Relaxed structures: RbInPo

In RbInPo, a fraction x of the Po atoms was replaced by Te. Every composition used one cell of 12 atoms with 4 of these sites, and the atoms and the lattice relaxed.

RbInPo (P21/m), relaxed in r2SCAN (VASP):
{"group": "P2_1/m", "cell": {"a": 4.659, "b": 5.542, "c": 10.064, "beta": 103.31}, "sites": [["In", "2e", 0.0276, 0.25, 0.0557], ["Po", "2e", 0.3713, 0.75, 0.7411], ["Rb", "2e", 0.1717, 0.75, 0.345]]}

RbInPo (P21/m), relaxed in PBEsol (VASP):
{"group": "P2_1/m", "cell": {"a": 4.604, "b": 5.483, "c": 9.953, "beta": 103.21}, "sites": [["In", "2e", 0.0271, 0.75, 0.0553], ["Po", "2e", 0.3723, 0.25, 0.7406], ["Rb", "2e", 0.1709, 0.25, 0.3448]]}

Rb4In4Po3Te (Cm), relaxed in PBEsol (VASP):
{"group": "Cm", "cell": {"a": 9.121, "b": 10.96, "c": 9.916, "beta": 103.38}, "sites": [["In", "2a", 0.3846, 0.5, 0.0572], ["In", "2a", 0.3944, 0, 0.0574], ["In", "4b", 0.3613, 0.25, 0.9458], ["Po", "2a", 0.1906, 0, 0.2599], ["Po", "4b", 0.0595, 0.2489, 0.74], ["Rb", "2a", 0.287, 0.5, 0.6519], ["Rb", "2a", 0.2891, 0, 0.6553], ["Rb", "4b", 0.4613, 0.2502, 0.3437], ["Te", "2a", 0.1902, 0.5, 0.2592]]}

Rb2In2PoTe (P-1), relaxed in PBEsol (VASP):
{"group": "P-1", "cell": {"a": 7.098, "b": 7.099, "c": 9.867, "alpha": 98.41, "beta": 98.42, "gamma": 100.93}, "sites": [["In", "2i", 0.1336, 0.3838, 0.056], ["In", "2i", 0.3555, 0.1057, 0.9438], ["Po", "2i", 0.4419, 0.6894, 0.2609], ["Rb", "2i", 0.037, 0.2874, 0.6529], ["Rb", "2i", 0.4601, 0.2104, 0.3432], ["Te", "2i", 0.061, 0.8086, 0.74]]}

Rb4In4PoTe3 (Cm), relaxed in PBEsol (VASP):
{"group": "Cm", "cell": {"a": 8.953, "b": 10.94, "c": 9.822, "beta": 103.19}, "sites": [["In", "2a", 0.106, 0, 0.9451], ["In", "2a", 0.1167, 0.5, 0.9454], ["In", "4b", 0.1396, 0.2501, 0.0582], ["Po", "2a", 0.3094, 0, 0.7385], ["Rb", "2a", 0.2098, 0, 0.3419], ["Rb", "2a", 0.2123, 0.5, 0.3458], ["Rb", "4b", 0.0381, 0.2502, 0.653], ["Te", "2a", 0.3098, 0.5, 0.7393], ["Te", "4b", 0.4403, 0.2488, 0.2607]]}

RbInTe (P21/m), relaxed in r2SCAN (VASP):
{"group": "P2_1/m", "cell": {"a": 4.494, "b": 5.509, "c": 9.887, "beta": 103.07}, "sites": [["In", "2e", 0.0289, 0.75, 0.0569], ["Rb", "2e", 0.1734, 0.25, 0.3463], ["Te", "2e", 0.3695, 0.25, 0.7399]]}

RbInTe (P21/m), relaxed in PBEsol (VASP):
{"group": "P2_1/m", "cell": {"a": 4.434, "b": 5.463, "c": 9.775, "beta": 103.1}, "sites": [["In", "2e", 0.0287, 0.25, 0.0568], ["Rb", "2e", 0.1729, 0.75, 0.3456], ["Te", "2e", 0.3691, 0.75, 0.7387]]}
